Relaxed structures: Fm-3m CoSi2(110) on P-4m2 Si3Ge(112) [diamond structure (110)]

2 cells of CoSi2(110) on 1 of Si3Ge(112), with [001] along [1-10]; the film is strained by +3.3% and +3.1% in the plane and −3.2% along its normal. The learned potential PET-MAD placed the film on the substrate, for up to three pairs of terminations. DFT then relaxed up to 6 Å on each side of the interface, with the rest of the substrate held and the rest of the film rigid, and the same atoms of each slab alone.

The interface (14 Co, 12 Ge, 4 H and 64 Si atoms), relaxed in r2SCAN+rVV10:
94
Lattice="5.4703 0 0 0 7.7543 0 0 0 50.4" pbc="T T F"
H 3.58 1.839 7.604
H 0.528 3.796 7.589
H 3.625 5.804 7.574
H 0.485 7.722 7.616
Si 2.723 1.865 8.83
Si 1.407 3.798 8.797
Ge 2.717 5.775 8.814
Si 1.353 7.719 8.833
Si 4.115 1.853 10.717
Ge 0.006 3.818 10.726
Si 5.467 7.686 10.745
Si 4.096 5.774 10.753
Si 1.374 7.663 12.65
Ge 2.735 1.874 12.669
Si 1.366 3.836 12.692
Si 2.737 5.747 12.674
Si 4.103 1.885 14.625
Si 0 3.805 14.606
Si 4.103 5.724 14.586
Ge 0 7.682 14.606
Si 2.735 1.875 16.544
Si 1.368 3.794 16.525
Ge 2.735 5.752 16.544
Si 1.368 7.71 16.564
Si 4.103 1.865 18.464
Ge 0 3.823 18.483
Si 4.103 5.781 18.502
Si 0 7.7 18.483
Ge 2.735 1.893 20.421
Si 1.368 3.851 20.441
Si 2.735 5.77 20.421
Si 1.368 7.69 20.402
Si 4.103 5.76 22.341
Si 4.103 1.922 22.379
Si 0 3.841 22.36
Ge 0 7.718 22.36
Si 2.735 1.911 24.299
Si 1.368 3.831 24.279
Ge 2.735 5.789 24.299
Si 1.368 7.746 24.318
Si 4.106 1.887 26.231
Ge 0.005 3.842 26.23
Si 0.002 7.721 26.226
Si 4.109 5.8 26.268
Si 1.407 7.695 28.108
Ge 2.758 1.906 28.215
Si 1.393 3.865 28.166
Si 2.765 5.777 28.211
Si 0.046 3.849 30.077
Ge 0.066 7.705 30.057
Si 4.051 1.923 30.248
Si 4.018 5.752 30.23
Co 2.608 1.894 32.039
Co 2.601 5.772 32.042
Si 1.219 3.834 32.111
Si 1.234 7.709 32.138
Si 3.714 3.835 32.163
Si 3.714 7.708 32.171
Si 1.078 1.898 33.828
Co 5.188 3.832 33.832
Si 1.077 5.766 33.83
Co 5.192 7.709 33.833
Si 3.884 1.894 33.937
Si 3.883 5.771 33.937
Co 2.444 1.894 35.69
Si 1.125 3.832 35.694
Si 3.785 3.831 35.699
Co 2.445 5.769 35.69
Si 1.126 7.709 35.695
Si 3.784 7.709 35.698
Si 1.022 1.894 37.524
Si 3.873 1.892 37.524
Co 5.183 3.831 37.524
Si 1.022 5.771 37.524
Si 3.873 5.769 37.524
Co 5.183 7.708 37.524
Co 2.446 1.89 39.329
Si 1.137 3.831 39.323
Si 3.759 3.832 39.322
Co 2.446 5.768 39.329
Si 1.137 7.708 39.323
Si 3.759 7.709 39.322
Si 1.024 1.893 41.147
Si 3.868 1.893 41.149
Si 1.024 5.77 41.147
Si 3.868 5.77 41.149
Co 5.18 3.829 41.163
Co 5.18 7.706 41.163
Co 2.444 1.895 42.887
Si 1.221 3.835 42.857
Si 3.668 3.836 42.858
Co 2.444 5.773 42.887
Si 1.221 7.712 42.857
Si 3.668 7.713 42.858

The slab of P-4m2 Si3Ge(112) [diamond structure (110)] alone (12 Ge, 4 H and 36 Si atoms), relaxed in r2SCAN+rVV10:
52
Lattice="5.4703 0 0 0 7.7543 0 0 0 36" pbc="T T F"
H 3.58 1.839 6.535
H 0.528 3.796 6.521
H 3.625 5.804 6.505
H 0.485 7.722 6.548
Si 1.407 3.798 7.729
Ge 2.717 5.775 7.745
Si 2.723 1.865 7.762
Si 1.353 7.719 7.764
Si 4.115 1.853 9.649
Ge 0.006 3.818 9.657
Si 4.096 5.774 9.684
Si 5.467 7.686 9.676
Ge 2.735 1.874 11.6
Si 1.366 3.836 11.623
Si 2.737 5.747 11.605
Si 1.374 7.663 11.581
Si 0 3.805 13.537
Si 4.103 5.724 13.518
Ge 0 7.682 13.537
Si 4.103 1.885 13.556
Si 2.735 1.875 15.476
Si 1.368 3.794 15.457
Ge 2.735 5.752 15.476
Si 1.368 7.71 15.495
Si 4.103 1.865 17.395
Ge 0 3.823 17.414
Si 4.103 5.781 17.434
Si 0 7.7 17.414
Si 1.368 7.69 19.334
Ge 2.735 1.893 19.353
Si 1.368 3.851 19.372
Si 2.735 5.77 19.353
Si 4.103 1.922 21.311
Si 0 3.841 21.291
Si 4.103 5.76 21.272
Ge 0 7.718 21.291
Si 2.735 1.911 23.23
Si 1.368 3.831 23.211
Ge 2.735 5.789 23.23
Si 1.368 7.746 23.249
Si 4.108 1.893 25.147
Ge 0.035 3.843 25.205
Si 4.117 5.802 25.184
Si 0.001 7.729 25.179
Ge 2.714 1.871 27.125
Si 2.702 5.822 27.095
Si 1.402 3.868 27.194
Si 1.284 7.701 27.153
Si 4.558 1.845 28.581
Si 4.496 5.841 28.553
Si 0.103 3.864 29.163
Ge 0.286 7.693 29.428

The strained slab of Fm-3m CoSi2(110) alone (14 Co and 28 Si atoms), relaxed in r2SCAN+rVV10:
42
Lattice="5.4703 0 0 0 7.7543 0 0 0 24" pbc="T T F"
Co 2.516 1.888 6.561
Si 1.269 3.827 6.646
Si 3.763 3.827 6.647
Co 2.516 5.765 6.561
Si 1.269 7.704 6.646
Si 3.763 7.704 6.647
Co 5.251 3.826 8.334
Co 5.251 7.704 8.334
Si 1.115 1.888 8.358
Si 3.917 1.888 8.358
Si 1.115 5.765 8.358
Si 3.917 5.765 8.358
Co 2.516 1.888 10.182
Si 1.203 3.826 10.183
Si 3.83 3.826 10.184
Co 2.516 5.765 10.182
Si 1.203 7.704 10.183
Si 3.83 7.703 10.184
Si 1.091 1.889 12.002
Si 3.942 1.887 12.001
Co 5.252 3.826 12.002
Si 1.091 5.766 12.002
Si 3.942 5.764 12.001
Co 5.252 7.703 12.002
Co 2.515 1.885 13.806
Si 1.205 3.826 13.801
Si 3.828 3.826 13.8
Co 2.515 5.763 13.806
Si 1.205 7.703 13.801
Si 3.828 7.704 13.8
Si 1.092 1.888 15.624
Si 3.937 1.888 15.626
Co 5.249 3.824 15.641
Si 1.092 5.765 15.624
Si 3.937 5.765 15.626
Co 5.249 7.701 15.641
Si 1.29 3.83 17.335
Si 3.737 3.831 17.336
Si 1.29 7.707 17.335
Si 3.737 7.708 17.336
Co 2.513 1.89 17.365
Co 2.513 5.768 17.365
